Relaxed structures: P21/m PbTi3O7(100) on F-43m GaP(110)

1 cell of PbTi3O7(100) on 2 of GaP(110), with [010] along [1-10]; the film is strained by +1.4% and +0.9% in the plane and −0.8% along its normal. The learned potential PET-MAD placed the film on the substrate, for up to three pairs of terminations. DFT then relaxed up to 6 Å on each side of the interface, with the rest of the substrate held and the rest of the film rigid, and the same atoms of each slab alone.

The interface (20 Ga, 42 O, 20 P, 6 Pb and 18 Ti atoms), relaxed in r2SCAN+rVV10:
106
Lattice="3.8427 0 0 0 10.8689 0 0 0 51.84" pbc="T T F"
P 3.837 1.202 6.805
P 3.837 6.637 6.805
Ga 1.916 2.338 7.405
Ga 1.916 7.773 7.405
Ga 3.842 0.001 8.854
P 1.919 4.078 8.94
Ga 3.842 5.435 8.854
P 1.919 9.512 8.94
P 3.842 1.336 10.831
P 3.842 6.77 10.831
Ga 1.922 2.704 10.869
Ga 1.922 8.138 10.869
Ga 0 0 12.767
P 1.921 4.076 12.767
Ga 0 5.434 12.767
P 1.921 9.51 12.767
P 0 1.359 14.689
Ga 1.921 2.717 14.689
P 0 6.793 14.689
Ga 1.921 8.152 14.689
Ga 0 0 16.61
P 1.921 4.076 16.61
Ga 0 5.434 16.61
P 1.921 9.51 16.61
P 0 1.359 18.531
Ga 1.921 2.717 18.531
P 0 6.793 18.531
Ga 1.921 8.152 18.531
P 1.917 4.077 20.428
Ga 3.836 10.854 20.439
Ga 3.838 5.443 20.468
P 1.914 9.495 20.48
P 3.829 1.363 22.384
Ga 1.907 2.769 22.369
P 3.834 6.787 22.401
Ga 1.913 8.114 22.419
Ga 3.836 10.458 23.905
P 1.903 4.104 24.256
Ga 3.824 5.367 24.29
P 1.913 9.296 24.496
Pb 1.845 1.812 25.789
O 3.805 6.177 25.953
O 3.771 2.587 26.779
O 3.792 8.618 27.317
O 1.864 10.834 27.374
Ti 1.872 9.065 27.535
Ti 3.793 6.602 27.625
O 1.87 7.025 28.004
O 3.787 4.859 28.521
Ti 3.781 2.908 28.58
O 1.859 2.498 28.695
O 3.781 0.912 29.172
Ti 1.872 0.609 29.273
O 1.869 9.362 29.401
O 3.788 7.192 29.89
Ti 1.865 7.554 30.213
Ti 3.785 5.19 30.519
O 1.865 5.594 30.512
O 3.782 3.368 30.562
O 1.86 0.771 31.12
O 1.864 8.039 31.898
Pb 3.785 10.464 32.127
Pb 1.86 2.828 32.225
O 3.784 5.254 32.452
O 3.787 1.634 33.245
Ti 1.86 8.091 33.832
O 1.861 9.908 33.788
O 3.785 7.689 33.856
Ti 3.785 5.673 34.165
O 1.863 6.095 34.481
O 3.783 3.897 34.95
Ti 3.78 1.876 35.087
O 1.864 1.543 35.231
O 3.784 10.797 35.583
Ti 1.863 10.464 35.729
O 1.865 8.445 35.866
O 3.785 6.245 36.333
Ti 1.863 6.671 36.649
O 3.789 2.433 37.028
Ti 3.787 4.25 36.982
O 1.863 4.651 36.962
O 1.861 10.709 37.572
O 1.864 7.089 38.363
Pb 3.785 9.515 38.591
Pb 1.86 1.879 38.69
O 3.784 4.305 38.917
O 3.777 0.697 39.776
O 1.85 8.988 40.242
O 3.792 6.756 40.276
Ti 1.871 7.169 40.288
Ti 3.796 4.818 40.587
O 1.875 5.146 40.903
O 3.788 2.99 41.414
Ti 3.756 0.831 41.648
O 1.846 0.539 41.769
O 3.759 9.798 42.114
O 1.868 7.465 42.216
Ti 1.825 9.453 42.247
O 3.81 5.372 42.822
Ti 3.802 3.273 43.233
Ti 1.896 5.76 43.172
O 3.783 1.558 43.49
O 1.88 3.78 43.592
O 1.806 9.335 44.066
O 1.983 6.553 44.722
Pb 3.547 8.301 45.039

The strained slab of P21/m PbTi3O7(100) alone (42 O, 6 Pb and 18 Ti atoms), relaxed in r2SCAN+rVV10:
66
Lattice="3.8427 0 0 0 10.8689 0 0 0 33.6" pbc="T T F"
Pb 1.589 4.044 7.168
O 0.058 5.796 7.481
O 3.715 3.008 8.133
O 3.789 8.556 8.624
O 1.845 10.779 8.713
Ti 3.807 6.578 9.035
Ti 1.866 9.066 8.979
O 1.876 6.968 9.391
Ti 3.732 2.89 9.954
O 3.783 4.877 9.987
O 1.825 2.54 10.081
O 3.752 0.941 10.436
Ti 1.831 0.641 10.556
O 1.857 9.348 10.793
O 3.785 7.198 11.301
Ti 1.862 7.521 11.619
Ti 3.782 5.168 11.92
O 1.858 5.587 11.926
O 3.761 3.348 11.96
O 1.84 0.767 12.427
O 1.852 8.031 13.291
Pb 3.772 10.457 13.52
Pb 1.848 2.82 13.619
O 3.772 5.247 13.846
O 3.775 1.626 14.638
O 3.773 7.681 15.249
Ti 1.848 8.084 15.225
O 1.849 9.9 15.181
Ti 3.773 5.665 15.559
O 1.851 6.087 15.875
O 3.771 3.889 16.344
Ti 3.767 1.869 16.481
O 1.852 1.536 16.625
O 3.771 10.789 16.977
Ti 1.851 10.457 17.122
O 1.852 8.437 17.259
O 3.772 6.238 17.727
Ti 1.851 6.663 18.043
O 3.776 2.425 18.422
Ti 3.775 4.242 18.375
O 1.851 4.643 18.355
O 1.849 10.701 18.965
O 1.852 7.081 19.756
Pb 3.772 9.507 19.985
Pb 1.848 1.871 20.084
O 3.772 4.297 20.311
O 3.765 0.689 21.17
O 1.838 8.98 21.635
O 3.78 6.748 21.67
Ti 1.859 7.161 21.681
Ti 3.784 4.811 21.98
O 1.863 5.138 22.296
O 3.776 2.982 22.808
Ti 3.743 0.823 23.042
O 1.834 0.531 23.163
O 3.747 9.79 23.508
O 1.856 7.457 23.61
Ti 1.813 9.445 23.64
O 3.798 5.364 24.215
Ti 3.789 3.265 24.627
Ti 1.884 5.753 24.565
O 3.771 1.551 24.884
O 1.868 3.772 24.986
O 1.794 9.328 25.46
O 1.971 6.545 26.116
Pb 3.535 8.293 26.433
